Relaxed structures from a DFT study of Al at the Σ7 (21-30)[0001] symmetric tilt grain boundary in hcp Ru

They can include metastable forms and reference structures, such as a clean host or a free molecule. Learned potentials proposed many of the starting structures, and made any amorphous part.

A slab (AlRu107, net moment 4 μB), relaxed in r2SCAN with the first 16 atoms held:
108
Lattice="4.2623 7.1544 0 -4.2623 7.1544 0 0 0 36.46" pbc="T T F"
Ru 1.067 2.347 16.278
Ru 1.067 9.502 16.278
Ru -1.064 6.462 17.182
Ru 3.198 6.462 17.182
Ru 1.067 4.999 17.436
Ru 1.067 12.153 17.436
Ru -1.064 8.826 17.639
Ru 3.198 8.826 17.639
Ru 1.067 2.718 18.807
Ru -1.064 4.32 18.838
Ru 1.067 9.873 18.807
Ru -1.064 11.473 18.838
Ru -3.195 7.293 19.244
Ru 1.067 7.293 19.244
Ru -1.064 8.841 20.022
Ru 3.198 8.842 20.022
Ru -1.064 4.475 6.489
Al -1.065 11.53 6.516
Ru 1.031 2.894 6.759
Ru 1.102 10.049 6.759
Ru -1.064 6.939 7.323
Ru 3.198 6.959 7.314
Ru -3.196 5.422 7.572
Ru 1.067 5.422 7.573
Ru -1.065 2.324 8.15
Ru -1.064 9.489 8.165
Ru -3.186 8.012 8.434
Ru 1.057 8.012 8.434
Ru -1.064 4.935 9.024
Ru -1.064 12.079 9.089
Ru 1.054 3.406 9.307
Ru 1.079 10.56 9.307
Ru -1.064 7.475 9.895
Ru 3.198 7.458 9.879
Ru -3.194 5.946 10.21
Ru 1.065 5.946 10.21
Ru -1.064 2.882 10.802
Ru -1.064 10.025 10.791
Ru -3.2 8.492 11.068
Ru 1.071 8.492 11.068
Ru -1.064 5.438 11.718
Ru 3.198 5.441 11.711
Ru 1.067 3.907 11.991
Ru 1.067 11.061 11.991
Ru -1.064 7.975 12.541
Ru 3.198 7.979 12.542
Ru -3.198 6.456 12.909
Ru 1.07 6.456 12.909
Ru -1.064 3.384 13.449
Ru -1.064 10.542 13.455
Ru 1.068 1.853 13.683
Ru 1.065 9.007 13.683
Ru -1.064 5.929 14.388
Ru 3.198 5.927 14.384
Ru 1.066 4.404 14.682
Ru 1.068 11.559 14.682
Ru -1.064 8.489 15.116
Ru 3.198 8.492 15.114
Ru -3.197 6.97 15.549
Ru 1.068 6.97 15.549
Ru -1.064 3.916 16.168
Ru -1.064 11.071 16.165
Ru 1.067 4.815 20.316
Ru 1.067 11.969 20.316
Ru -1.064 6.302 20.596
Ru 3.198 6.303 20.596
Ru 1.067 2.237 21.374
Ru 1.067 9.391 21.374
Ru -1.064 3.786 21.547
Ru -1.064 10.94 21.547
Ru -3.195 6.846 22.091
Ru 1.067 6.846 22.091
Ru -1.064 8.363 22.531
Ru 3.198 8.364 22.53
Ru 1.067 4.297 23.026
Ru 1.067 11.452 23.026
Ru -1.064 5.836 23.304
Ru 3.198 5.836 23.304
Ru -3.195 8.879 23.977
Ru 1.067 8.879 23.977
Ru -1.064 3.267 24.227
Ru -1.064 10.422 24.227
Ru -3.195 6.34 24.779
Ru 1.067 6.34 24.779
Ru -1.064 7.862 25.15
Ru 3.198 7.862 25.15
Ru 1.067 3.785 25.695
Ru 1.067 10.94 25.695
Ru -1.064 5.311 25.962
Ru -1.064 12.465 25.962
Ru -3.195 8.411 26.614
Ru 1.067 8.411 26.614
Ru -1.064 2.787 26.909
Ru -1.064 9.941 26.909
Ru -3.195 5.828 27.438
Ru 1.067 5.828 27.438
Ru -1.064 7.342 27.794
Ru 3.198 7.342 27.794
Ru 1.067 3.289 28.35
Ru 1.067 10.443 28.351
Ru -1.064 4.815 28.643
Ru -1.064 11.97 28.643
Ru -3.195 7.734 29.193
Ru 1.067 7.734 29.193
Ru -1.064 2.221 29.443
Ru -1.064 9.375 29.444
Ru -3.195 5.503 29.959
Ru 1.067 5.503 29.959

A slab (AlRu107, net moment 7.6 μB), relaxed in r2SCAN with the first 16 atoms held:
108
Lattice="4.2623 7.1544 0 -4.2623 7.1544 0 0 0 36.46" pbc="T T F"
Ru 1.067 2.347 16.278
Ru 1.067 9.502 16.278
Ru -1.064 6.462 17.182
Ru 3.198 6.462 17.182
Ru 1.067 4.999 17.436
Ru 1.067 12.153 17.436
Ru -1.064 8.826 17.639
Ru 3.198 8.826 17.639
Ru 1.067 2.718 18.807
Ru -1.064 4.32 18.838
Ru 1.067 9.873 18.807
Ru -1.064 11.473 18.838
Ru -3.195 7.293 19.244
Ru 1.067 7.293 19.244
Ru -1.064 8.841 20.022
Ru 3.198 8.842 20.022
Ru -1.064 4.436 6.491
Ru -1.064 11.607 6.531
Ru 1.078 2.895 6.759
Ru 1.056 10.049 6.759
Ru -1.064 6.921 7.319
Al 3.198 7.013 7.279
Ru -3.195 5.461 7.588
Ru 1.066 5.462 7.588
Ru -1.064 2.36 8.136
Ru -1.064 9.497 8.127
Ru -3.184 7.99 8.414
Ru 1.056 7.99 8.414
Ru -1.064 4.925 9.027
Ru -1.064 12.088 9.076
Ru 1.071 3.417 9.302
Ru 1.063 10.572 9.303
Ru -1.064 7.467 9.898
Ru 3.198 7.46 9.946
Ru -3.19 5.95 10.229
Ru 1.062 5.95 10.229
Ru -1.064 2.873 10.787
Ru -1.064 10.044 10.789
Ru -3.191 8.496 11.059
Ru 1.062 8.496 11.059
Ru -1.064 5.445 11.721
Ru 3.198 5.438 11.723
Ru 1.062 3.91 11.991
Ru 1.072 11.065 11.991
Ru -1.064 7.98 12.536
Ru 3.198 7.984 12.531
Ru -3.195 6.456 12.91
Ru 1.066 6.456 12.91
Ru -1.064 3.388 13.454
Ru -1.064 10.539 13.451
Ru 1.066 1.854 13.681
Ru 1.068 9.008 13.681
Ru -1.064 5.929 14.392
Ru 3.198 5.929 14.4
Ru 1.068 4.405 14.684
Ru 1.066 11.559 14.684
Ru -1.064 8.493 15.115
Ru 3.198 8.488 15.113
Ru -3.193 6.973 15.552
Ru 1.065 6.973 15.552
Ru -1.064 3.917 16.165
Ru -1.064 11.07 16.165
Ru 1.067 4.814 20.317
Ru 1.067 11.969 20.317
Ru -1.064 6.302 20.596
Ru 3.198 6.302 20.596
Ru 1.067 2.235 21.374
Ru 1.067 9.39 21.374
Ru -1.064 3.785 21.547
Ru -1.064 10.939 21.547
Ru -3.195 6.845 22.092
Ru 1.067 6.845 22.092
Ru -1.064 8.362 22.531
Ru 3.198 8.362 22.531
Ru 1.067 4.295 23.026
Ru 1.067 11.45 23.026
Ru -1.064 5.835 23.305
Ru 3.198 5.835 23.305
Ru -3.195 8.877 23.978
Ru 1.067 8.877 23.978
Ru -1.064 3.266 24.227
Ru -1.064 10.42 24.228
Ru -3.195 6.338 24.78
Ru 1.067 6.338 24.78
Ru -1.064 7.86 25.15
Ru 3.198 7.86 25.15
Ru 1.067 3.783 25.695
Ru 1.067 10.938 25.695
Ru -1.064 5.309 25.962
Ru -1.064 12.463 25.962
Ru -3.195 8.409 26.614
Ru 1.067 8.409 26.614
Ru -1.064 2.785 26.909
Ru -1.064 9.939 26.909
Ru -3.195 5.826 27.438
Ru 1.067 5.826 27.438
Ru -1.064 7.34 27.795
Ru 3.198 7.34 27.795
Ru 1.067 3.287 28.351
Ru 1.067 10.441 28.351
Ru -1.064 4.813 28.643
Ru -1.064 11.967 28.643
Ru -3.195 7.731 29.194
Ru 1.067 7.731 29.194
Ru -1.064 2.22 29.444
Ru -1.064 9.374 29.444
Ru -3.196 5.501 29.959
Ru 1.067 5.501 29.959
